Relaxed surfaces of InNb6Te8 (P-3)

Miller indices refer to the conventional cell with roughly a = 10.8 Å, c = 3.7 Å. A slab's termination, or an adsorbate's site, needn't be the most stable one. Unless it was free, the lattice is the bulk crystal's, which may come from another functional.

A (10-10) slab with O2H added as an adsorbate (HIn2Nb12O2Te16), relaxed in r2SCAN with the first 18 atoms held:
33
Lattice="7.3441 0 0 0 10.8096 0 0 0 22.5153" pbc="T T F"
Te 0.923 3.247 6.185
Te 4.595 3.247 6.185
Te 2.752 0.013 6.555
Te 6.424 0.013 6.555
Te 2.747 6.693 6.647
Te 6.419 6.693 6.647
Nb 0.907 8.707 7.284
Nb 4.579 8.707 7.284
Nb 2.764 3.91 8.154
Nb 6.436 3.91 8.154
Nb 0.913 1.56 8.371
Nb 4.585 1.56 8.371
Nb 2.759 7.632 9.305
Nb 6.431 7.632 9.305
Te 0.92 5.405 9.821
Te 4.593 5.405 9.821
Te 0.927 9.673 9.79
Te 4.599 9.673 9.79
Te 2.765 2.178 10.378
Te 6.384 2.181 10.38
Nb 2.954 4.681 12.062
Nb 6.233 4.686 12.07
Te 2.763 7.514 12.358
Te 6.398 7.52 12.381
In 3.744 0.17 12.649
In 0.082 0.228 12.654
Te 0.931 3.33 13.536
Nb 4.575 5.947 13.749
Nb 0.914 6.028 13.745
Te 4.603 3.267 13.893
O 0.991 7.479 15.508
O 0.9 6.012 15.715
H 0.097 7.77 15.746
